Relaxed crystal structures

Rb2CrH5 (P4/mmm), relaxed in r2SCAN:
{"group": "P4/mmm", "cell": {"a": 6.288, "c": 3.661}, "sites": [["Rb", "2e", 0, 0.5, 0.5], ["Cr", "1a", 0, 0, 0], ["H", "1b", 0, 0, 0.5], ["H", "4j", 0.1954, 0.1954, 0]]}

Zr2CoH5 (I4cm), relaxed in r2SCAN:
{"group": "I4cm", "cell": {"a": 6.903, "c": 5.666}, "sites": [["Zr", "8c", 0.6622, 0.1622, 0.25], ["Co", "4a", 0, 0, 0.0175], ["H", "4b", 0.5, 0, -0.0147], ["H", "16d", 0.7895, 0.9179, 0.068]]}

Rb2CoH5 (Fmm2), relaxed in r2SCAN:
{"group": "Fmm2", "cell": {"a": 8.52, "b": 8.504, "c": 8.268}, "sites": [["Rb", "8b", 0.25, 0.25, 0.235], ["Co", "4a", 0, 0, -0.0174], ["H", "4a", 0, 0, 0.1681], ["H", "8c", 0, 0.1752, 0.0167], ["H", "8c", 0, 0.0837, -0.1717]]}

VCr2H5 (P63/mmc), relaxed in r2SCAN:
{"group": "P6_3/mmc", "cell": {"a": 2.873, "c": 14.712}, "sites": [["V", "2c", "1/3", "2/3", 0.25], ["Cr", "4f", "1/3", "2/3", 0.5764], ["H", "2a", 0, 0, 0], ["H", "4f", "1/3", "2/3", 0.6946], ["H", "4f", "1/3", "2/3", 0.123]]}

Cs2IrH5 (Fmm2), relaxed in r2SCAN:
{"group": "Fmm2", "cell": {"a": 9.549, "b": 8.807, "c": 8.709}, "sites": [["Cs", "8b", 0.25, 0.25, 0.235], ["Ir", "4a", 0, 0, -0.0172], ["H", "4a", 0, 0, 0.1731], ["H", "8c", 0, 0.1807, 0.0295], ["H", "8c", 0, 0.1006, -0.1717]]}

Cs2RhH5 (Fmm2), relaxed in r2SCAN:
{"group": "Fmm2", "cell": {"a": 9.358, "b": 9.009, "c": 8.846}, "sites": [["Cs", "8b", 0.25, 0.25, 0.235], ["Rh", "4a", 0, 0, -0.0168], ["H", "4a", 0, 0, 0.1702], ["H", "8c", 0, 0.1771, 0.0232], ["H", "8c", 0, 0.092, -0.1696]]}

ZrV2H5 (R3), relaxed in r2SCAN:
{"group": "R3", "cell": {"a": 5.612, "c": 13.363}, "sites": [["Zr", "3a", 0, 0, 0], ["Zr", "3a", 0, 0, 0.2507], ["V", "3a", 0, 0, 0.6168], ["V", "9b", 0.6735, 0.8336, 0.4606], ["H", "3a", 0, 0, 0.8479], ["H", "9b", 0.7353, 0.8717, 0.7198], ["H", "9b", 0.8741, 0.7452, 0.3805], ["H", "9b", 0.028, 0.318, 0.5803]]}

Cs2RhH5 (P42nm), relaxed in r2SCAN:
{"group": "P4_2nm", "cell": {"a": 6.52, "c": 8.789}, "sites": [["Cs", "4b", 0, 0.5, 0.235], ["Rh", "2a", 0, 0, -0.0186], ["H", "2a", 0, 0, 0.1696], ["H", "4c", 0.1733, 0.1733, 0.0212], ["H", "4c", 0.0885, 0.0885, -0.1733]]}

HfV2H5 (R3), relaxed in r2SCAN:
{"group": "R3", "cell": {"a": 5.57, "c": 13.265}, "sites": [["Hf", "3a", 0, 0, 0], ["Hf", "3a", 0, 0, 0.2493], ["V", "3a", 0, 0, 0.6164], ["V", "9b", 0.6733, 0.8334, 0.4604], ["H", "3a", 0, 0, 0.8489], ["H", "9b", 0.7322, 0.8697, 0.7189], ["H", "9b", 0.8748, 0.7463, 0.3773], ["H", "9b", 0.0264, 0.3206, 0.5806]]}
